Relaxed structures from a DFT study of interstitial Cl in B4C (Cm)

They can include metastable forms and reference structures, such as a clean host or a free molecule. Learned potentials proposed many of the starting structures, and made any amorphous part.

A periodic cell (B96C24Cl, charge +1), relaxed in HSE06:
121
Lattice="-4.8622 0 8.8409 -8.7521 -5.594 -0.0004 8.7521 -5.594 0.0004" pbc="T T T"
B -0.016 -0.019 0.008
B 0.861 -9.788 0.532
B 0.951 -7.116 0.513
B -3.482 -6.923 0.516
B 5.086 -6.841 0.516
B 1.161 -4.279 0.468
B -3.676 -4.204 0.502
B 5.291 -4.184 0.506
B 0.885 -1.462 0.524
B -1.967 -9.266 1.34
B -1.965 -7.474 1.332
B 2.409 -6.55 1.331
Cl -0.858 -3.487 1.326
B -2.492 -3.372 1.336
B -0.567 -10.277 1.442
B -4.929 -7.467 1.421
B 3.723 -7.486 1.436
B -0.472 -6.593 1.426
B -6.375 -6.507 1.352
B 2.568 -4.78 1.352
B -6.416 -4.715 1.351
B -5.062 -3.678 1.434
B 3.885 -3.69 1.427
B -2.23 -1.65 1.386
B -0.627 -0.873 1.449
B -0.121 -4.967 1.452
B -3.392 -9.763 2.263
B 1.025 -7.089 2.289
B -3.412 -6.93 2.258
B 5.138 -6.863 2.306
B 1.218 -4.261 2.294
B -7.812 -4.202 2.29
B -3.581 -4.156 2.305
B 0.946 -1.454 2.278
B -2.528 -8.355 2.783
B 1.965 -5.68 2.81
B -6.939 -5.619 2.804
B -4.326 -8.361 2.898
B 0.186 -5.677 2.946
B -8.734 -5.608 2.92
B -4.484 -2.744 2.949
B -2.762 -2.662 2.868
C 1.103 -8.437 3.121
C -3.303 -5.543 3.073
C 5.442 -5.502 3.115
C 1.112 -2.869 3.09
B -0.302 -2.806 3.414
B -0.249 -8.413 3.58
B -4.64 -5.59 3.589
B 4.136 -5.561 3.647
C -1.636 -2.752 4.008
C -1.592 -8.381 4.075
C -5.983 -5.591 4.093
C 2.808 -5.63 4.15
B -2.426 -11.176 4.421
B -6.793 -8.394 4.421
C -5.061 -8.385 4.395
C -9.454 -5.586 4.401
B -2.406 -5.563 4.381
C -0.651 -5.584 4.369
C -5.131 -2.793 4.445
B -6.821 -2.818 4.466
B -1.562 -9.743 4.944
B -5.919 -6.955 4.948
B -1.531 -7.008 4.907
B -1.544 -4.125 4.891
B -1.548 -1.424 4.925
B 2.813 -6.976 4.998
B -5.947 -4.245 4.982
B 2.826 -4.235 4.956
B -0.032 -6.477 5.745
B -0.033 -4.67 5.722
B -4.42 -9.288 5.766
B -7.367 -7.471 5.846
B -4.408 -7.486 5.761
B -8.797 -6.487 5.755
B -2.978 -6.481 5.815
B -8.812 -4.691 5.768
B -2.985 -4.667 5.827
B -4.438 -3.705 5.786
B 1.388 -3.692 5.849
B -4.434 -1.912 5.802
B -3.001 -10.282 5.855
B 1.37 -7.484 5.875
B -7.39 -3.711 5.893
B -3.001 -0.912 5.852
B -1.466 -6.996 6.639
B -1.464 -4.148 6.646
B -1.492 -9.76 6.687
B -5.85 -6.964 6.699
B -5.87 -4.222 6.741
B 2.894 -4.216 6.696
B -5.866 -1.381 6.735
B -1.473 -1.416 6.678
B -4.983 -8.394 7.21
B -9.363 -5.584 7.204
B -0.594 -5.558 7.158
B -6.77 -8.378 7.319
B -11.161 -5.599 7.329
B -2.347 -5.607 7.275
B -4.978 -2.817 7.258
B -6.829 -2.769 7.363
C -1.406 -8.356 7.462
C 3.005 -5.587 7.533
C -1.285 -2.79 7.488
C -5.689 -5.603 7.569
B -2.742 -8.425 7.932
B -2.626 -2.778 7.937
B -7.05 -5.57 8.006
B 1.651 -5.572 7.991
C -4.044 -8.453 8.504
C -8.409 -5.55 8.497
C 0.298 -5.528 8.475
C -3.942 -2.846 8.499
B -9.201 -8.364 8.827
C -7.477 -8.36 8.81
B -0.617 -8.33 8.817
B -4.698 -5.686 8.797
C -2.99 -5.677 8.781
C -11.899 -5.619 8.824
C -7.723 -2.657 8.786

A periodic cell (B96C24Cl, net moment 1 μB), relaxed in HSE06:
121
Lattice="-4.8622 0 8.8409 -8.7521 -5.594 -0.0004 8.7521 -5.594 0.0004" pbc="T T T"
B 4.364 -8.374 0.006
B -0.04 -5.611 0
B 8.731 -5.584 0.002
B 0.835 -9.734 0.536
B 0.795 -7.078 0.534
B -3.416 -6.925 0.493
B 5.241 -6.946 0.523
B -3.511 -4.205 0.529
B 0.847 -4.178 0.518
B 5.241 -4.221 0.492
B 0.853 -1.425 0.519
B -4.926 -7.127 1.158
B -6.402 -6.335 1.241
B 2.293 -4.941 1.248
B -1.988 -9.282 1.321
B -1.993 -7.48 1.346
B -2.008 -3.678 1.339
B -2.009 -1.885 1.335
B -0.582 -10.267 1.437
B 3.784 -7.483 1.447
B 2.278 -6.631 1.359
B -0.61 -6.51 1.439
B -0.595 -4.686 1.432
B -6.413 -4.614 1.352
B -4.953 -3.681 1.445
B -0.583 -0.896 1.437
B 3.846 -4.42 1.475
Cl 3.21 -2.905 2.148
B 0.915 -9.757 2.291
B 0.868 -7.049 2.292
B -3.424 -6.888 2.279
B 5.316 -6.949 2.283
B 5.441 -4.343 2.293
B -3.432 -4.188 2.273
B 0.901 -4.206 2.276
B 0.922 -1.41 2.271
B -2.552 -8.402 2.77
B -6.936 -5.581 2.787
B 1.757 -5.64 2.812
B -2.573 -2.776 2.797
B -8.735 -5.595 2.918
B -0.011 -5.606 2.914
B -4.354 -2.783 2.908
C 1.058 -8.405 3.126
C 5.565 -5.628 3.14
C -3.255 -5.534 3.102
B 4.107 -5.378 3.109
C 1 -2.803 3.123
B -4.164 -8.273 3.247
B -4.616 -5.621 3.534
B -0.28 -8.396 3.595
B -0.339 -2.794 3.616
C 2.849 -5.574 3.986
C -1.625 -8.392 4.083
C -5.958 -5.607 4.069
C -1.665 -2.79 4.116
B 1.964 -8.377 4.42
C -9.447 -5.595 4.424
B -2.434 -5.584 4.437
C -0.722 -5.601 4.406
C -5.068 -2.787 4.391
B 1.904 -2.795 4.462
B -2.422 -0.02 4.457
C -5.002 -8.356 4.572
B -1.576 -7.033 4.948
B 2.866 -6.912 4.895
B -5.921 -4.23 4.933
B 2.833 -4.245 4.925
B -1.562 -9.754 4.956
B -5.947 -6.951 4.979
B -1.575 -4.16 4.962
B -1.561 -1.431 4.979
B -4.433 -9.296 5.832
B 1.396 -7.46 5.832
B -8.807 -6.487 5.789
B -0.061 -6.504 5.761
B -8.8 -4.684 5.773
B -0.06 -4.708 5.763
B -7.367 -3.69 5.849
B -4.427 -3.694 5.763
B -4.418 -1.891 5.754
B -3.001 -10.272 5.867
B -7.388 -7.482 5.872
B -4.44 -7.478 5.857
B -3.014 -6.496 5.872
B -3.009 -4.685 5.869
B 1.371 -3.716 5.855
B -3.006 -0.895 5.875
B -1.49 -9.754 6.702
B -5.889 -6.962 6.725
B -1.499 -7.023 6.694
B 2.904 -6.956 6.672
B -5.858 -4.211 6.684
B -1.492 -4.184 6.699
B 2.878 -4.229 6.694
B -1.501 -1.402 6.71
B -5.019 -8.398 7.248
B -9.37 -5.576 7.225
B -0.623 -5.605 7.21
B -4.981 -2.79 7.202
B -6.781 -8.4 7.328
B -11.173 -5.567 7.332
B -2.427 -5.617 7.33
B -6.778 -2.783 7.315
C -1.384 -8.385 7.535
C -5.749 -5.581 7.517
C 3.022 -5.594 7.516
C -1.342 -2.8 7.495
B -2.734 -8.392 8.013
B -7.082 -5.56 8.005
B 1.677 -5.61 7.974
B -2.687 -2.796 7.976
C -4.083 -8.405 8.514
C 0.34 -5.603 8.476
C -8.418 -5.549 8.504
C -4.025 -2.799 8.502
B -9.148 -8.309 8.72
C -7.507 -8.384 8.793
C -3.212 -5.679 8.79
C -11.935 -5.533 8.8
C -7.519 -2.781 8.811

A periodic cell (B96C24Cl, charge -1), relaxed in HSE06:
121
Lattice="-4.8622 0 8.8409 -8.7521 -5.594 -0.0004 8.7521 -5.594 0.0004" pbc="T T T"
B 8.683 -5.559 0.015
B 0.821 -9.719 0.548
B 0.795 -7.053 0.529
B -3.583 -6.927 0.549
B 5.235 -6.949 0.512
B -3.503 -4.206 0.528
B 5.244 -4.244 0.475
B 0.88 -4.125 0.511
B 0.757 -1.415 0.526
B -5.26 -7.322 0.799
B -6.501 -6.321 1.215
B -2.027 -9.275 1.349
B -2.061 -7.479 1.346
B 2.282 -6.611 1.349
B 2.299 -4.912 1.268
B -2.001 -3.654 1.333
B -2.025 -1.861 1.337
B 3.78 -7.485 1.437
B -0.631 -6.491 1.42
B -0.583 -4.66 1.422
B -6.414 -4.612 1.36
B -4.945 -3.685 1.439
B -0.599 -10.242 1.461
B 3.853 -4.371 1.5
B -0.619 -0.863 1.45
Cl -5.471 -8.418 2.162
B 0.921 -9.752 2.306
B 0.865 -7.042 2.283
B 5.294 -6.955 2.279
B 5.433 -4.391 2.28
B -3.415 -4.169 2.271
B 0.911 -4.195 2.278
B 0.898 -1.396 2.271
B -3.31 -6.836 2.369
B -2.589 -8.41 2.821
B -6.907 -5.591 2.799
B 1.759 -5.633 2.809
B -2.571 -2.761 2.786
B -8.728 -5.586 2.938
B -0.015 -5.609 2.901
B -4.353 -2.792 2.901
C 1.073 -8.391 3.126
C 5.575 -5.637 3.145
C -3.221 -5.472 3.079
B 4.126 -5.352 3.115
C 1.004 -2.794 3.127
B -4.218 -7.982 3.325
B -4.526 -6.041 3.454
B -0.262 -8.413 3.6
B -0.336 -2.794 3.611
C 2.858 -5.569 3.981
C -1.606 -8.416 4.088
C -5.88 -5.655 4.057
C -1.663 -2.792 4.105
C -9.439 -5.593 4.44
B -2.445 -5.591 4.424
C -0.716 -5.625 4.388
B -6.758 -2.798 4.414
C -5.046 -2.797 4.385
B -11.162 -5.618 4.459
B 1.898 -2.786 4.477
C -5.04 -8.336 4.615
B -1.565 -7.048 4.937
B 2.885 -6.92 4.892
B -5.863 -4.263 4.902
B -1.567 -4.186 4.928
B 2.837 -4.24 4.929
B -1.553 -9.761 4.967
B -5.995 -6.937 5.02
B -1.564 -1.439 4.982
B -0.063 -4.734 5.734
B -4.442 -9.291 5.845
B 1.42 -7.48 5.826
B -8.816 -6.488 5.804
B -0.048 -6.524 5.751
B -8.791 -4.687 5.786
B -3.001 -4.699 5.848
B -7.328 -3.708 5.84
B -4.392 -3.696 5.757
B -4.396 -1.896 5.75
B -3.005 -10.278 5.866
B -7.413 -7.492 5.899
B -4.47 -7.474 5.891
B -3.02 -6.506 5.86
B 1.363 -3.73 5.852
B -3.004 -0.898 5.866
B -1.492 -4.208 6.634
B -1.495 -9.766 6.711
B -1.501 -7.031 6.683
B -5.819 -4.206 6.679
B 2.864 -4.231 6.701
B -5.818 -1.374 6.671
B -1.511 -1.425 6.71
B -5.918 -6.964 6.759
B -9.376 -5.583 7.232
B -0.626 -5.614 7.184
B -4.883 -2.788 7.215
B -5.04 -8.399 7.27
B -11.197 -5.58 7.337
B -2.423 -5.61 7.309
B -6.733 -2.787 7.312
B -6.81 -8.412 7.354
C -1.317 -2.875 7.36
C -1.391 -8.39 7.535
C -5.755 -5.569 7.53
C 3.007 -5.597 7.511
B 1.659 -5.631 7.942
B -2.739 -8.387 8.016
B -7.093 -5.564 8.006
B -2.366 -2.559 8.359
C -4.088 -8.39 8.524
C -8.426 -5.568 8.517
C 0.331 -5.615 8.458
C -3.909 -2.743 8.516
B -0.475 -2.795 8.617
C -7.543 -8.413 8.829
B -0.493 -8.379 8.839
C -3.196 -5.65 8.788
B -4.888 -5.58 8.838
C -11.992 -5.5 8.8
C -7.504 -2.776 8.804

A periodic cell (B96C24Cl, charge -2, net moment 1 μB), relaxed in HSE06:
121
Lattice="-4.8622 0 8.8409 -8.7521 -5.594 -0.0004 8.7521 -5.594 0.0004" pbc="T T T"
C -6.976 -6.476 0.011
B -8.653 -5.639 0.004
B -0.016 -5.599 0.037
C 1.726 -5.595 0.003
B 4.287 -2.744 0.003
B 0.864 -7.005 0.525
B 5.274 -6.885 0.516
B 0.879 -4.218 0.529
B 5.213 -4.174 0.521
B -3.339 -4.122 0.51
B 0.761 -9.625 0.583
B -3.572 -6.907 0.551
B 0.57 -1.677 0.697
B -2.057 -9.232 1.337
B -1.989 -1.814 1.328
B -2.048 -7.441 1.353
B 3.855 -7.393 1.446
B 2.371 -6.491 1.357
B 2.375 -4.708 1.368
B -1.87 -3.605 1.356
B -0.649 -10.207 1.5
B -5.011 -7.549 1.532
B -6.587 -6.849 1.503
B -0.583 -6.49 1.464
B -0.53 -4.683 1.468
B 3.791 -3.71 1.456
B -4.595 -3.465 1.498
B -0.663 -0.82 1.483
Cl -5.551 -4.873 1.681
B -3.441 -9.764 2.276
B 0.759 -9.748 2.347
B 0.942 -7.02 2.286
B -3.465 -6.909 2.306
B 5.37 -6.888 2.279
B 0.955 -4.203 2.301
B -3.209 -4.131 2.301
B 0.766 -1.47 2.419
B -2.578 -8.335 2.803
B 1.82 -5.605 2.817
B -2.447 -2.696 2.807
B 0.018 -5.6 2.943
B -4.353 -8.378 2.953
B -7.15 -5.667 2.96
B -8.845 -5.572 2.958
B -4.213 -2.685 2.96
C 1.145 -8.375 3.114
C -3.312 -5.498 3.127
C 5.473 -5.532 3.089
C 1.057 -2.89 3.184
B -4.788 -5.484 3.289
B -0.24 -8.486 3.422
B 4.129 -5.542 3.578
B -0.256 -2.785 3.67
C -1.561 -8.321 4.023
C -6.034 -5.633 4.104
C 2.793 -5.573 4.099
C -1.597 -2.737 4.144
B -2.423 -11.118 4.408
C -5.088 -8.365 4.438
C -0.717 -5.57 4.437
C -9.477 -5.54 4.408
B -6.753 -2.778 4.414
C -5.01 -2.769 4.418
B -6.806 -8.397 4.469
B -2.46 -5.565 4.454
B -1.51 -9.674 4.875
B -5.903 -4.232 4.933
B -1.557 -7.009 4.96
B -5.943 -6.942 4.977
B 2.856 -6.936 4.959
B 2.821 -4.221 4.985
B -1.581 -4.122 4.997
B -1.549 -1.367 4.964
B -8.762 -4.63 5.714
B -2.957 -10.161 5.755
B -4.427 -9.24 5.785
B -4.442 -7.46 5.797
B 1.391 -7.452 5.846
B -0.074 -6.48 5.806
B -8.797 -6.446 5.769
B -0.084 -4.67 5.811
B -7.337 -3.67 5.825
B -4.406 -3.683 5.785
B -4.39 -1.869 5.797
B -2.974 -0.819 5.833
B -7.389 -7.471 5.869
B -3.011 -6.484 5.877
B -3.006 -4.667 5.888
B 1.366 -3.703 5.897
B -1.387 -9.637 6.596
B -5.853 -9.801 6.731
B -5.889 -6.951 6.714
B 2.91 -6.955 6.7
B -10.209 -6.945 6.682
B -5.855 -4.204 6.685
B -1.54 -7.021 6.763
B -1.537 -4.103 6.757
B -11.083 -5.375 7.12
B -0.639 -5.562 7.236
B -9.336 -5.495 7.171
B -4.974 -2.808 7.236
B -6.814 -8.367 7.344
B -5.013 -8.353 7.25
B -6.752 -2.759 7.3
B -2.425 -5.573 7.355
C -5.743 -5.571 7.539
C 3.051 -5.602 7.55
C -1.491 -2.706 7.547
C -1.454 -8.403 7.595
B -7.085 -5.575 8.009
B 1.703 -5.551 8.017
B -2.808 -8.935 8.214
B -2.82 -2.252 8.162
C -4.136 -8.306 8.54
C -8.424 -5.519 8.523
C 0.349 -5.53 8.504
B -11.83 -5.021 8.571
C -4.144 -2.915 8.574
C -7.571 -8.334 8.827
B -0.444 -8.331 8.814
C -7.44 -2.722 8.797

A periodic cell (B96C24Cl, charge -3), relaxed in HSE06:
121
Lattice="-4.8622 0 8.8409 -8.7521 -5.594 -0.0004 8.7521 -5.594 0.0004" pbc="T T T"
B -4.476 -8.328 0.014
B -8.633 -5.653 0.011
B -0.013 -5.599 0.035
C -6.963 -6.455 0.067
B 0.862 -7.011 0.522
B 5.283 -6.872 0.51
B 0.891 -4.219 0.524
B 5.208 -4.165 0.522
B -3.309 -4.106 0.502
B 0.751 -9.627 0.581
B -3.586 -6.898 0.559
B 0.602 -1.694 0.737
B -2.061 -9.23 1.336
B -1.984 -1.804 1.316
B -2.055 -7.438 1.351
B 3.876 -7.388 1.44
B 2.377 -6.504 1.353
B 2.38 -4.719 1.364
B -1.846 -3.594 1.356
B -0.656 -10.215 1.512
B -0.583 -6.493 1.462
B -0.517 -4.684 1.465
B 3.789 -3.707 1.461
B -4.535 -3.449 1.484
B -0.667 -0.822 1.483
B -5.042 -7.542 1.551
B -6.624 -6.809 1.591
Cl -5.559 -4.758 1.674
B -3.443 -9.758 2.276
B 0.764 -9.786 2.346
B 0.944 -7.04 2.283
B -3.474 -6.902 2.306
B 5.383 -6.878 2.274
B 0.962 -4.225 2.298
B -3.181 -4.121 2.293
B 0.705 -1.52 2.444
B -2.581 -8.331 2.802
B 1.824 -5.623 2.812
B -2.431 -2.685 2.805
B -7.167 -5.729 2.911
B 0.021 -5.613 2.938
B -4.355 -8.375 2.953
B -8.834 -5.614 2.993
B -4.191 -2.673 2.951
C 1.149 -8.398 3.105
C -3.324 -5.487 3.116
C 5.477 -5.525 3.089
B -4.814 -5.445 3.242
C 1.05 -2.951 3.208
B -0.245 -8.554 3.38
B 4.131 -5.542 3.572
B -0.257 -2.757 3.649
C -1.552 -8.326 4.014
C -6.04 -5.634 4.082
C 2.797 -5.577 4.096
C -1.596 -2.728 4.15
B -2.43 -11.115 4.416
C -5.091 -8.367 4.438
B -2.471 -5.564 4.446
C -0.72 -5.57 4.431
C -9.491 -5.544 4.421
B -6.754 -2.784 4.405
C -5.005 -2.771 4.409
B -6.808 -8.406 4.473
B -1.516 -9.674 4.877
B -1.553 -7.011 4.95
B -5.911 -4.244 4.922
B -5.946 -6.936 4.961
B 2.86 -6.943 4.953
B 2.82 -4.225 4.989
B -1.586 -4.117 4.992
B -1.561 -1.364 4.975
B -8.767 -4.631 5.719
B -2.962 -10.157 5.758
B -4.431 -9.239 5.787
B -4.446 -7.461 5.792
B 1.394 -7.453 5.839
B -0.075 -6.479 5.801
B -8.807 -6.444 5.777
B -0.087 -4.668 5.807
B -7.338 -3.67 5.821
B -4.408 -3.685 5.777
B -4.39 -1.871 5.795
B -2.983 -0.814 5.841
B -7.393 -7.471 5.865
B -3.011 -6.487 5.872
B -3.007 -4.669 5.885
B 1.365 -3.705 5.902
B -1.393 -9.633 6.599
B -5.854 -9.803 6.735
B 2.914 -6.956 6.695
B -10.219 -6.939 6.694
B -5.893 -6.95 6.706
B -5.853 -4.204 6.679
B -1.54 -7.023 6.761
B -1.543 -4.099 6.757
B -11.095 -5.366 7.127
B -5.017 -8.351 7.248
B -0.639 -5.56 7.231
B -9.343 -5.49 7.177
B -4.967 -2.808 7.234
B -6.818 -8.365 7.344
B -6.744 -2.756 7.292
B -2.424 -5.576 7.351
C -5.743 -5.571 7.537
C -1.456 -8.402 7.603
C 3.058 -5.608 7.553
C -1.498 -2.702 7.557
B -7.086 -5.574 8.009
B 1.714 -5.547 8.027
B -2.814 -8.949 8.233
B -2.812 -2.229 8.203
C -4.146 -8.307 8.536
C -8.422 -5.513 8.524
C 0.353 -5.518 8.497
B -11.826 -5.017 8.58
C -4.138 -2.911 8.574
C -7.577 -8.328 8.829
B -0.423 -8.319 8.807
C -3.133 -5.601 8.84
C -7.422 -2.711 8.787

A periodic cell (B96C24Cl, charge +1), relaxed in DD-RSH-CAM:
121
Lattice="-4.8622 0 8.8409 -8.7521 -5.594 -0.0004 8.7521 -5.594 0.0004" pbc="T T T"
B -0.016 -0.019 0.006
B 0.861 -9.786 0.531
B 0.949 -7.117 0.512
B -3.483 -6.922 0.516
B 5.086 -6.84 0.516
B 1.159 -4.277 0.468
B -3.675 -4.207 0.502
B 5.291 -4.185 0.506
B 0.885 -1.463 0.524
B -1.967 -9.266 1.339
B -1.966 -7.474 1.331
B 2.408 -6.551 1.33
B -6.415 -4.715 1.35
Cl -0.857 -3.484 1.327
B -2.489 -3.373 1.335
B -0.567 -10.276 1.442
B -4.93 -7.467 1.421
B 3.723 -7.485 1.436
B -0.475 -6.593 1.426
B -6.375 -6.507 1.351
B 2.568 -4.78 1.352
B -5.062 -3.679 1.434
B 3.884 -3.69 1.427
B -2.228 -1.649 1.386
B -0.626 -0.874 1.449
B -0.124 -4.965 1.452
B -3.392 -9.765 2.264
B 1.025 -7.089 2.289
B -3.412 -6.928 2.259
B 5.139 -6.862 2.307
B 1.217 -4.259 2.295
B -7.811 -4.201 2.29
B -3.578 -4.158 2.305
B 0.948 -1.455 2.279
B -2.528 -8.355 2.784
B 1.964 -5.679 2.811
B -6.938 -5.618 2.806
B -4.327 -8.361 2.901
B 0.184 -5.676 2.947
B -8.734 -5.608 2.922
B -2.761 -2.662 2.869
B -4.483 -2.744 2.952
C 1.104 -8.437 3.121
C -3.302 -5.544 3.074
C 5.443 -5.502 3.115
C 1.112 -2.869 3.09
B -0.302 -2.806 3.414
B -0.249 -8.412 3.579
B -4.639 -5.59 3.589
B 4.136 -5.56 3.648
C -1.636 -2.752 4.007
C -1.592 -8.381 4.074
C -5.983 -5.591 4.092
C 2.808 -5.63 4.149
B -2.425 -11.176 4.419
B -6.794 -8.394 4.419
C -5.062 -8.385 4.393
C -9.454 -5.586 4.4
B -2.406 -5.563 4.38
C -0.651 -5.584 4.368
C -5.131 -2.793 4.444
B -6.821 -2.818 4.465
B -1.563 -9.741 4.944
B -5.919 -6.953 4.947
B -1.532 -7.01 4.907
B -1.545 -4.123 4.891
B -1.548 -1.426 4.925
B 2.813 -6.975 4.997
B -5.947 -4.246 4.981
B 2.825 -4.237 4.956
B -0.032 -6.478 5.745
B -0.033 -4.67 5.722
B -4.421 -9.288 5.766
B -7.368 -7.47 5.846
B -4.408 -7.486 5.76
B -8.797 -6.487 5.755
B -2.978 -6.482 5.815
B -8.812 -4.69 5.767
B -2.986 -4.666 5.827
B -4.438 -3.705 5.786
B 1.387 -3.693 5.849
B -4.434 -1.912 5.801
B -3.002 -10.281 5.855
B 1.37 -7.483 5.876
B -7.391 -3.712 5.893
B -3.001 -0.912 5.852
B -1.465 -6.997 6.64
B -1.464 -4.147 6.647
B -1.491 -9.758 6.688
B -5.85 -6.963 6.699
B 2.887 -6.974 6.736
B -5.869 -4.224 6.741
B 2.895 -4.217 6.696
B -1.472 -1.417 6.678
B -4.983 -8.394 7.211
B -9.363 -5.584 7.205
B -0.594 -5.558 7.159
B -6.771 -8.379 7.321
B -11.161 -5.599 7.331
B -2.348 -5.607 7.277
B -4.978 -2.817 7.259
B -6.829 -2.77 7.366
C -1.405 -8.356 7.463
C 3.006 -5.587 7.533
C -1.284 -2.791 7.488
C -5.689 -5.603 7.569
B -2.741 -8.425 7.932
B -2.626 -2.778 7.937
B -7.049 -5.57 8.007
B 1.652 -5.574 7.992
C -4.044 -8.453 8.503
C -8.409 -5.55 8.496
C 0.298 -5.529 8.474
C -3.943 -2.846 8.499
B -9.201 -8.364 8.826
C -7.477 -8.361 8.809
B -0.615 -8.331 8.815
B -4.7 -5.685 8.796
C -2.991 -5.676 8.78
C -11.899 -5.619 8.823
C -7.722 -2.658 8.786

A periodic cell (B96C24Cl, net moment 1 μB), relaxed in DD-RSH-CAM:
121
Lattice="-4.8622 0 8.8409 -8.7521 -5.594 -0.0004 8.7521 -5.594 0.0004" pbc="T T T"
B 4.364 -8.374 0.005
B 8.731 -5.584 0.001
B 0.835 -9.733 0.536
B 0.796 -7.079 0.534
B -3.418 -6.925 0.492
B 5.241 -6.945 0.523
B -3.511 -4.207 0.529
B 0.846 -4.175 0.517
B 5.242 -4.223 0.491
B 0.853 -1.427 0.519
B -4.928 -7.128 1.157
B -6.402 -6.336 1.241
B 2.294 -4.939 1.247
B -1.987 -9.282 1.319
B -1.993 -7.479 1.346
B -2.007 -3.679 1.339
B -2.008 -1.884 1.334
B -0.582 -10.266 1.437
B 3.784 -7.482 1.446
B 2.279 -6.631 1.36
B -0.61 -6.511 1.439
B -0.595 -4.685 1.431
B -6.413 -4.614 1.353
B -4.954 -3.682 1.444
B -0.584 -0.897 1.437
B 3.846 -4.419 1.474
Cl 3.209 -2.906 2.147
B 0.915 -9.756 2.292
B 0.869 -7.05 2.293
B -3.424 -6.886 2.279
B 5.317 -6.948 2.284
B 5.443 -4.346 2.292
B -3.431 -4.19 2.273
B 0.902 -4.204 2.276
B 0.923 -1.412 2.272
B -2.554 -8.402 2.771
B -6.936 -5.581 2.789
B 1.758 -5.639 2.814
B -2.574 -2.776 2.799
B -8.736 -5.596 2.92
B -0.011 -5.605 2.916
B -4.356 -2.783 2.91
C 1.059 -8.405 3.126
C 5.566 -5.628 3.141
C -3.254 -5.534 3.102
B 4.107 -5.378 3.111
C 1.001 -2.803 3.124
B -4.168 -8.274 3.248
B -4.615 -5.621 3.534
B -0.28 -8.396 3.595
B -0.339 -2.794 3.616
C 2.849 -5.575 3.986
C -1.626 -8.392 4.082
C -5.958 -5.607 4.068
C -1.666 -2.79 4.115
B 1.964 -8.377 4.418
C -9.448 -5.594 4.424
B -2.433 -5.584 4.435
C -0.722 -5.601 4.405
C -5.067 -2.787 4.389
B 1.905 -2.795 4.46
B -2.422 -0.02 4.456
C -5.001 -8.355 4.572
B -1.577 -7.035 4.947
B 2.867 -6.911 4.895
B -5.921 -4.231 4.932
B 2.834 -4.247 4.924
B -1.563 -9.752 4.956
B -5.947 -6.949 4.979
B -1.576 -4.158 4.962
B -1.562 -1.433 4.979
B -4.432 -9.296 5.832
B 1.395 -7.459 5.831
B -8.806 -6.487 5.79
B -0.061 -6.505 5.76
B -8.8 -4.684 5.773
B -0.06 -4.707 5.762
B -7.367 -3.691 5.848
B -4.427 -3.695 5.763
B -4.417 -1.892 5.754
B -3.003 -10.271 5.867
B -7.389 -7.481 5.871
B -4.44 -7.478 5.858
B -3.015 -6.497 5.871
B -3.01 -4.685 5.868
B 1.371 -3.717 5.853
B -3.007 -0.895 5.875
B -1.49 -9.752 6.703
B -5.888 -6.961 6.726
B -1.499 -7.024 6.694
B 2.905 -6.955 6.673
B -5.857 -4.213 6.685
B -1.491 -4.182 6.699
B 2.878 -4.23 6.694
B -1.5 -1.403 6.711
B -5.02 -8.398 7.25
B -9.371 -5.575 7.227
B -0.623 -5.605 7.212
B -4.982 -2.79 7.203
B -6.782 -8.4 7.329
B -11.174 -5.567 7.335
B -2.428 -5.618 7.332
B -6.779 -2.783 7.316
C -1.383 -8.385 7.536
C -5.748 -5.581 7.518
C 3.023 -5.594 7.516
C -1.341 -2.8 7.494
B -2.733 -8.392 8.014
B -7.082 -5.56 8.006
B 1.678 -5.611 7.974
B -2.686 -2.796 7.976
C -4.083 -8.404 8.514
C 0.34 -5.603 8.474
C -8.419 -5.549 8.504
C -4.026 -2.799 8.5
B -9.148 -8.31 8.718
C -7.507 -8.383 8.791
C -3.212 -5.679 8.79
B -4.901 -5.611 8.84
C -11.934 -5.533 8.8
C -7.518 -2.781 8.809
